Relaxed structures: β-Al1.25In0.25Ga0.5O3/β-Al1.5In0.25Ga0.25O3 on β-Al1.5Ga0.5O3(−201)

Each layer is strained to the substrate's lattice, and an alloy is one ordered cell. In a superlattice, the layers' middles were held while the interfaces relaxed.

A superlattice of the two layers (Al33Ga9In6O72), relaxed in r2SCAN:
120
Lattice="14.3252 0 0 0 2.942 0 5.8464 0 28.1833" pbc="T T T"
In 4.939 0 0.021
Al 2.108 1.471 0.078
O 10.419 1.471 0.892
O 12.69 0 0.991
O 3.028 0 1.125
O 8.117 0 1.174
O 0.708 1.471 1.306
O 5.574 1.471 1.305
Al 14.254 0 1.846
Ga 7.285 1.471 1.861
Ga 10.719 1.471 2.724
Al 3.306 0 2.912
O 9.829 0 3.34
O 2.516 1.471 3.462
O 14.52 0 3.645
O 7.142 1.471 3.695
O 12.28 1.471 3.655
O 4.815 0 3.828
Al 12.897 0 4.649
Al 1.133 1.471 4.653
In 8.274 0 4.752
Al 5.463 1.471 4.781
O 13.804 1.471 5.614
O 1.743 0 5.699
O 6.382 0 5.841
O 11.489 0 5.878
O 4.076 1.471 6.02
O 8.931 1.471 6.032
Al 3.3 0 6.561
Ga 10.649 1.471 6.567
Ga 14.089 1.471 7.447
Al 6.671 0 7.629
O 13.196 0 8.054
O 5.882 1.471 8.179
O 3.563 0 8.361
O 10.512 1.471 8.405
O 15.651 1.471 8.372
O 8.18 0 8.545
Al 16.266 0 9.368
Al 4.499 1.471 9.37
In 11.638 0 9.464
Al 8.829 1.471 9.496
O 2.848 1.471 10.332
O 5.109 0 10.421
O 9.745 0 10.555
O 14.857 0 10.59
O 7.441 1.471 10.744
O 12.296 1.471 10.74
Al 6.665 0 11.289
Ga 14.013 1.471 11.266
Ga 3.154 1.471 12.166
Al 10.028 0 12.341
O 16.579 0 12.768
O 9.243 1.471 12.894
O 6.933 0 13.095
O 4.71 1.471 13.108
O 13.871 1.471 13.101
O 11.541 0 13.247
Al 5.329 0 14.109
Al 7.869 1.471 14.099
In 14.998 0 14.155
Al 12.193 1.471 14.194
O 8.487 0 15.128
O 6.231 1.471 15.105
O 3.9 0 15.302
O 13.11 0 15.252
O 10.815 1.471 15.44
O 15.653 1.471 15.432
Al 10.04 0 15.978
Ga 17.367 1.471 15.952
Al 6.488 1.471 16.887
Al 13.386 0 17.04
O 5.68 0 17.424
O 12.594 1.471 17.59
O 10.269 0 17.778
O 7.998 1.471 17.785
O 17.246 1.471 17.787
O 14.907 0 17.934
In 4.061 0 18.819
Al 8.654 0 18.772
Al 11.208 1.471 18.787
Al 15.562 1.471 18.886
O 11.832 0 19.814
O 9.571 1.471 19.777
O 16.481 0 19.932
O 7.254 0 19.993
O 4.695 1.471 20.099
O 14.17 1.471 20.121
Ga 6.402 1.471 20.641
Al 13.392 0 20.657
Al 9.84 1.471 21.559
Al 16.746 0 21.718
O 9.035 0 22.104
O 15.952 1.471 22.269
O 13.625 0 22.456
O 6.274 1.471 22.472
O 11.351 1.471 22.461
O 18.266 0 22.612
Al 12.009 0 23.447
In 7.421 0 23.501
Al 14.565 1.471 23.465
Al 18.92 1.471 23.566
O 15.19 0 24.486
O 12.925 1.471 24.454
O 5.516 0 24.612
O 10.607 0 24.674
O 8.054 1.471 24.786
O 17.53 1.471 24.793
Al 16.751 0 25.324
Ga 9.762 1.471 25.336
Al 13.176 1.471 26.235
Al 5.787 0 26.4
O 12.377 0 26.784
O 19.316 1.471 26.947
O 16.98 0 27.118
O 14.692 1.471 27.121
O 9.64 1.471 27.169
O 7.303 0 27.303
Al 15.345 0 28.102
Al 17.92 1.471 28.13
